Relaxed structures: Ti5C4N

In Ti5C4N, one N atom in 4 was replaced by O or P. All runs used one cell of 40 atoms, in which the atoms and the lattice relaxed.

O substituting for N in Ti5C4N (R-3m), 1 in 4, relaxed in r2SCAN:
{"group": "R-3m", "cell": {"a": 6.103, "c": 37.286}, "sites": [["C", "6c", 0, 0, 0.2003], ["C", "6c", 0, 0, 0.3989], ["C", "18h", 0.0001, 0.5001, 0.2003], ["C", "18h", 0.001, 0.5005, 0.6012], ["N", "9e", 0, 0.5, 0], ["O", "3a", 0, 0, 0], ["Ti", "3b", 0, 0, 0.5], ["Ti", "6c", 0, 0, 0.1003], ["Ti", "6c", 0, 0, 0.2997], ["Ti", "9d", 0, 0.5, 0.5], ["Ti", "18h", 0.0011, 0.5005, 0.8993], ["Ti", "18h", 0.0057, 0.5028, 0.2985]]}

O substituting for N in Ti5C4N (R-3m), 1 in 4, relaxed in PBEsol:
{"group": "R-3m", "cell": {"a": 6.059, "c": 36.975}, "sites": [["C", "6c", 0, 0, 0.1009], ["C", "6c", 0, 0, 0.2997], ["C", "18h", 0.0001, 0.5, 0.7002], ["C", "18h", 0.0008, 0.5004, 0.101], ["N", "9d", 0, 0.5, 0.5], ["O", "3b", 0, 0, 0.5], ["Ti", "3a", 0, 0, 0], ["Ti", "6c", 0, 0, 0.2001], ["Ti", "6c", 0, 0, 0.3998], ["Ti", "9e", 0, 0.5, 0], ["Ti", "18h", 0.0009, 0.5005, 0.3995], ["Ti", "18h", 0.0054, 0.5027, 0.7988]]}

P substituting for N in Ti5C4N (R-3m), 1 in 4, relaxed in r2SCAN:
{"group": "R-3m", "cell": {"a": 6.159, "c": 37.595}, "sites": [["C", "6c", 0, 0, 0.0988], ["C", "6c", 0, 0, 0.3002], ["C", "18h", 0.0003, 0.5001, 0.3001], ["C", "18h", 0.0021, 0.501, 0.8999], ["N", "9d", 0, 0.5, 0.5], ["P", "3b", 0, 0, 0.5], ["Ti", "3a", 0, 0, 0], ["Ti", "6c", 0, 0, 0.2011], ["Ti", "6c", 0, 0, 0.3989], ["Ti", "9e", 0, 0.5, 0], ["Ti", "18h", 0.0029, 0.5015, 0.3985], ["Ti", "18h", 0.0159, 0.508, 0.7969]]}

P substituting for N in Ti5C4N (R-3m), 1 in 4, relaxed in PBEsol:
{"group": "R-3m", "cell": {"a": 6.113, "c": 37.281}, "sites": [["C", "6c", 0, 0, 0.1997], ["C", "6c", 0, 0, 0.4014], ["C", "18h", 0.0002, 0.5001, 0.8002], ["C", "18h", 0.0017, 0.5009, 0.4], ["N", "9e", 0, 0.5, 0], ["P", "3a", 0, 0, 0], ["Ti", "3b", 0, 0, 0.5], ["Ti", "6c", 0, 0, 0.101], ["Ti", "6c", 0, 0, 0.2991], ["Ti", "9d", 0, 0.5, 0.5], ["Ti", "18h", 0.003, 0.5015, 0.8986], ["Ti", "18h", 0.0165, 0.5082, 0.297]]}
